Relaxed structures from a DFT study of CH3NH adsorbed on Co/Si-terminated CoSi2(110)

They can include metastable forms and reference structures, such as a clean host or a free molecule. Learned potentials proposed many of the starting structures, and made any amorphous part.

A slab (CCo30H4NSi60), relaxed in rev-vdW-DF2 with the first 54 atoms held:
96
Lattice="11.3475 0 0 -3.7825 10.6985 0 0 0 25" pbc="T T F"
Co 0 0 6
Si 6.935 0.446 6
Si 9.456 1.337 6
Co 5.043 1.783 6
Si 0.63 2.229 6
Si 3.152 3.12 6
Co -1.261 3.566 6
Si 5.674 4.012 6
Si 8.195 4.904 6
Co 3.783 5.349 6
Si -0.63 5.795 6
Si 1.891 6.687 6
Co -2.522 7.132 6
Si 4.413 7.578 6
Si 6.935 8.47 6
Co 2.522 8.915 6
Si -1.891 9.361 6
Si 0.63 10.253 6
Si 1.261 0.446 7.891
Co 8.195 0.892 7.891
Si 3.783 1.337 7.891
Si 6.304 2.229 7.891
Co 1.891 2.675 7.891
Si 8.826 3.12 7.891
Si 0 4.012 7.891
Co 6.935 4.458 7.891
Si 2.522 4.904 7.891
Si 5.043 5.795 7.891
Co 0.63 6.241 7.891
Si 7.565 6.687 7.891
Si -1.261 7.578 7.891
Co 5.674 8.024 7.891
Si 1.261 8.47 7.891
Si 3.782 9.361 7.891
Co -0.63 9.807 7.891
Si 6.304 10.253 7.891
Co 0 0 9.783
Si 6.935 0.446 9.783
Si 9.456 1.337 9.783
Co 5.043 1.783 9.783
Si 0.63 2.229 9.783
Si 3.152 3.12 9.783
Co -1.261 3.566 9.783
Si 5.674 4.012 9.783
Si 8.195 4.904 9.783
Co 3.783 5.349 9.783
Si -0.63 5.795 9.783
Si 1.891 6.687 9.783
Co -2.522 7.132 9.783
Si 4.413 7.578 9.783
Si 6.935 8.47 9.783
Co 2.522 8.915 9.783
Si -1.891 9.361 9.783
Si 0.63 10.253 9.783
Co 8.196 0.886 11.618
Co 1.899 2.671 11.619
Co 0.644 6.242 11.613
Co -0.666 9.819 11.626
Si 1.215 0.454 11.736
Si 3.792 1.333 11.697
Si 6.29 2.201 11.707
Si 8.842 3.126 11.687
Si -0.001 4.008 11.695
Co 6.926 4.435 11.662
Si 2.527 4.896 11.691
Si 5.036 5.785 11.687
Si 7.581 6.645 11.657
Si -1.246 7.584 11.67
Si 1.245 8.487 11.689
Si 3.757 9.377 11.7
Si 6.321 10.277 11.71
Co 5.698 8.044 11.763
Si 4.268 7.525 13.445
Si 9.357 1.411 13.526
Si 0.684 2.249 13.536
Si 5.635 3.989 13.509
Si 8.238 4.929 13.514
Si -0.593 5.794 13.53
Co -2.477 7.132 13.51
Si 7.042 8.415 13.547
Si 6.984 0.461 13.568
Co 5.041 1.744 13.576
Si 3.119 3.067 13.554
Co -1.245 3.565 13.572
Co 3.754 5.317 13.564
Si 1.837 6.677 13.558
Co 2.474 8.939 13.568
Si -1.878 9.391 13.577
Si 0.53 10.229 13.565
Co 11.271 0.097 13.662
N 6.583 9.473 14.938
H 5.574 9.667 14.988
H -3.157 9.012 16.227
C 7.141 9.325 16.296
H 7.092 10.286 16.828
H 6.578 8.565 16.861

A slab (CCo30H4NSi60), relaxed in rev-vdW-DF2 with the first 54 atoms held:
96
Lattice="11.3475 0 0 -3.7825 10.6985 0 0 0 25" pbc="T T F"
Co 0 0 6
Si 6.935 0.446 6
Si 9.456 1.337 6
Co 5.043 1.783 6
Si 0.63 2.229 6
Si 3.152 3.12 6
Co -1.261 3.566 6
Si 5.674 4.012 6
Si 8.195 4.904 6
Co 3.783 5.349 6
Si -0.63 5.795 6
Si 1.891 6.687 6
Co -2.522 7.132 6
Si 4.413 7.578 6
Si 6.935 8.47 6
Co 2.522 8.915 6
Si -1.891 9.361 6
Si 0.63 10.253 6
Si 1.261 0.446 7.891
Co 8.195 0.892 7.891
Si 3.783 1.337 7.891
Si 6.304 2.229 7.891
Co 1.891 2.675 7.891
Si 8.826 3.12 7.891
Si 0 4.012 7.891
Co 6.935 4.458 7.891
Si 2.522 4.904 7.891
Si 5.043 5.795 7.891
Co 0.63 6.241 7.891
Si 7.565 6.687 7.891
Si -1.261 7.578 7.891
Co 5.674 8.024 7.891
Si 1.261 8.47 7.891
Si 3.782 9.361 7.891
Co -0.63 9.807 7.891
Si 6.304 10.253 7.891
Co 0 0 9.783
Si 6.935 0.446 9.783
Si 9.456 1.337 9.783
Co 5.043 1.783 9.783
Si 0.63 2.229 9.783
Si 3.152 3.12 9.783
Co -1.261 3.566 9.783
Si 5.674 4.012 9.783
Si 8.195 4.904 9.783
Co 3.783 5.349 9.783
Si -0.63 5.795 9.783
Si 1.891 6.687 9.783
Co -2.522 7.132 9.783
Si 4.413 7.578 9.783
Si 6.935 8.47 9.783
Co 2.522 8.915 9.783
Si -1.891 9.361 9.783
Si 0.63 10.253 9.783
Co 8.197 0.887 11.63
Co 1.9 2.669 11.64
Co 0.622 6.247 11.642
Co 5.67 8.032 11.631
Co -0.631 9.804 11.637
Si 1.248 0.441 11.696
Si 3.781 1.335 11.674
Si 6.306 2.22 11.704
Si 8.833 3.11 11.707
Si 0.008 4.018 11.676
Co 6.935 4.457 11.675
Si 2.519 4.898 11.681
Si 5.04 5.809 11.7
Si 7.557 6.695 11.697
Si -1.264 7.575 11.68
Si 1.273 8.475 11.697
Si 3.772 9.359 11.705
Si 6.313 10.259 11.705
Si 6.952 0.466 13.547
Si 9.432 1.339 13.547
Co 5.006 1.741 13.53
Si 0.665 2.219 13.534
Co -1.201 3.557 13.533
Si 5.615 3.995 13.512
Si 8.251 4.924 13.513
Co 3.741 5.357 13.537
Si 1.871 6.696 13.529
Co -2.5 7.16 13.535
Si 4.431 7.578 13.541
Si 6.921 8.455 13.542
Si -1.89 9.379 13.53
Si 0.621 10.224 13.533
Co -0.001 0.004 13.578
Si 3.15 3.114 13.583
Si -0.628 5.796 13.58
Co 2.522 8.915 13.578
N 6.981 4.321 14.838
H 7.309 3.388 15.135
H 6.343 6.137 15.706
C 6.689 5.149 16.034
H 5.902 4.673 16.636
H 7.601 5.27 16.637

A slab (CCo30H4NSi60), relaxed in rev-vdW-DF2 with the first 54 atoms held:
96
Lattice="11.3475 0 0 -3.7825 10.6985 0 0 0 25" pbc="T T F"
Co 0 0 6
Si 6.935 0.446 6
Si 9.456 1.337 6
Co 5.043 1.783 6
Si 0.63 2.229 6
Si 3.152 3.12 6
Co -1.261 3.566 6
Si 5.674 4.012 6
Si 8.195 4.904 6
Co 3.783 5.349 6
Si -0.63 5.795 6
Si 1.891 6.687 6
Co -2.522 7.132 6
Si 4.413 7.578 6
Si 6.935 8.47 6
Co 2.522 8.915 6
Si -1.891 9.361 6
Si 0.63 10.253 6
Si 1.261 0.446 7.891
Co 8.195 0.892 7.891
Si 3.783 1.337 7.891
Si 6.304 2.229 7.891
Co 1.891 2.675 7.891
Si 8.826 3.12 7.891
Si 0 4.012 7.891
Co 6.935 4.458 7.891
Si 2.522 4.904 7.891
Si 5.043 5.795 7.891
Co 0.63 6.241 7.891
Si 7.565 6.687 7.891
Si -1.261 7.578 7.891
Co 5.674 8.024 7.891
Si 1.261 8.47 7.891
Si 3.782 9.361 7.891
Co -0.63 9.807 7.891
Si 6.304 10.253 7.891
Co 0 0 9.783
Si 6.935 0.446 9.783
Si 9.456 1.337 9.783
Co 5.043 1.783 9.783
Si 0.63 2.229 9.783
Si 3.152 3.12 9.783
Co -1.261 3.566 9.783
Si 5.674 4.012 9.783
Si 8.195 4.904 9.783
Co 3.783 5.349 9.783
Si -0.63 5.795 9.783
Si 1.891 6.687 9.783
Co -2.522 7.132 9.783
Si 4.413 7.578 9.783
Si 6.935 8.47 9.783
Co 2.522 8.915 9.783
Si -1.891 9.361 9.783
Si 0.63 10.253 9.783
Co 1.906 2.667 11.602
Co 0.604 6.254 11.617
Co -0.634 9.804 11.612
Si 1.257 0.443 11.694
Co 8.19 0.875 11.658
Si 3.788 1.327 11.693
Si 6.295 2.22 11.691
Si 8.847 3.083 11.66
Si 0.022 4.016 11.662
Si 2.499 4.908 11.671
Si 5.021 5.789 11.69
Si 7.594 6.7 11.721
Si -1.299 7.581 11.737
Co 5.674 8.013 11.678
Si 1.257 8.471 11.689
Si 3.759 9.352 11.696
Si 6.314 10.267 11.682
Co 6.965 4.479 11.78
Si 6.908 0.437 13.508
Si 9.498 1.365 13.515
Si 0.69 2.239 13.537
Co -1.205 3.563 13.502
Si 5.532 3.948 13.453
Co 3.715 5.332 13.541
Si 4.312 7.555 13.473
Si 6.957 8.549 13.463
Si -1.837 9.384 13.543
Co 0.011 0.012 13.568
Co 5.017 1.743 13.57
Si 3.084 3.079 13.567
Si 8.299 4.842 13.57
Si -0.576 5.802 13.559
Si 1.808 6.676 13.566
Co 2.486 8.916 13.569
Si 0.559 10.209 13.554
Co 8.791 7.206 13.68
N 8.131 5.852 15.074
H 6.069 6.264 15.317
H 8.943 5.636 15.665
C 6.952 6.066 15.935
H 6.755 5.173 16.551
H 7.123 6.932 16.59
